Relaxed crystal structures

Ti2OF5 (Imm2), relaxed in r2SCAN+U:
{"group": "Imm2", "cell": {"a": 5.608, "b": 7.535, "c": 5.387}, "sites": [["Ti", "4d", 0, 0.236, 0], ["O", "2a", 0, 0, 0.0441], ["F", "2b", 0, 0.5, 0.9339], ["F", "8e", 0.2493, 0.2192, 0.7428]]}

YTiF6 (Immm), relaxed in r2SCAN+U:
{"group": "Immm", "cell": {"a": 5.788, "b": 5.935, "c": 8.32}, "sites": [["Y", "2a", 0, 0, 0], ["Ti", "2c", 0.5, 0.5, 0], ["F", "4i", 0, 0, 0.2598], ["F", "8n", 0.2657, 0.26, 0]]}

Ti3F11 (C2), relaxed in r2SCAN+U:
{"group": "C2", "cell": {"a": 9.804, "b": 8.364, "c": 7.148, "beta": 119.3}, "sites": [["Ti", "2a", 0, 0, 0], ["Ti", "4c", 0.3198, 0.1798, 0.2125], ["F", "4c", 0.1279, 0.1655, 0.9458], ["F", "4c", 0.1874, 0.023, 0.2712], ["F", "4c", 0.9128, 0.827, 0.1075], ["F", "2b", 0, 0.6636, 0.5], ["F", "4c", 0.2507, 0.3293, 0.3231], ["F", "4c", 0.3977, 0.0085, 0.1492]]}

TiF4 (I4/mmm), relaxed in r2SCAN+U:
{"group": "I4/mmm", "cell": {"a": 3.889, "c": 8.089}, "sites": [["Ti", "2a", 0, 0, 0], ["F", "4c", 0, 0.5, 0], ["F", "4e", 0, 0, 0.2201]]}

K2Ti2F9 (P1), relaxed in r2SCAN+U:
{"group": "P1", "cell": {"a": 5.746, "b": 6.676, "c": 5.951, "alpha": 109.82, "beta": 88.75, "gamma": 74.99}, "sites": [["Ti", "1a", 0.8276, 0.8672, 0.955], ["Ti", "1a", 0.0241, 0.3017, 0.0803], ["F", "1a", 0.0967, 1.0309, 1.1408], ["F", "1a", 0.7753, 0.1649, -0.0947], ["F", "1a", 0.5685, -0.2233, -0.2023], ["F", "1a", 0.2689, 0.392, 0.2334], ["F", "1a", 0.9095, 0.5668, 1.0098], ["F", "1a", 0.2045, 0.1831, 0.7801], ["F", "1a", -0.2132, 0.4391, 0.3379], ["F", "1a", 1.0811, 0.7263, 0.7049], ["F", "1a", 0.66, 0.9937, 0.269], ["K", "1a", 0.4986, 0.3768, 0.6396], ["K", "1a", 0.367, 0.8038, 0.4098]]}

Tl2Ti2F9 (P1), relaxed in r2SCAN+U:
{"group": "P1", "cell": {"a": 6.122, "b": 6.748, "c": 5.802, "alpha": 109.62, "beta": 88.18, "gamma": 74.63}, "sites": [["Ti", "1a", 0.8305, 0.8672, 0.957], ["Ti", "1a", 0.016, 0.2975, 0.0781], ["F", "1a", 0.0864, 0.0242, 0.1302], ["F", "1a", 0.7741, 0.167, 0.9181], ["F", "1a", 0.5727, 0.7972, 0.8071], ["F", "1a", 0.261, 0.363, 0.2142], ["F", "1a", 0.9056, 0.5647, 0.0125], ["F", "1a", 0.1715, 0.1758, 0.7591], ["F", "1a", 0.8062, 0.4314, 0.3565], ["F", "1a", 0.0642, 0.7294, 0.6929], ["F", "1a", 0.6765, 0.9962, 0.2844], ["Tl", "1a", 0.4897, 0.3859, 0.6622], ["Tl", "1a", 0.3777, 0.7961, 0.3956]]}
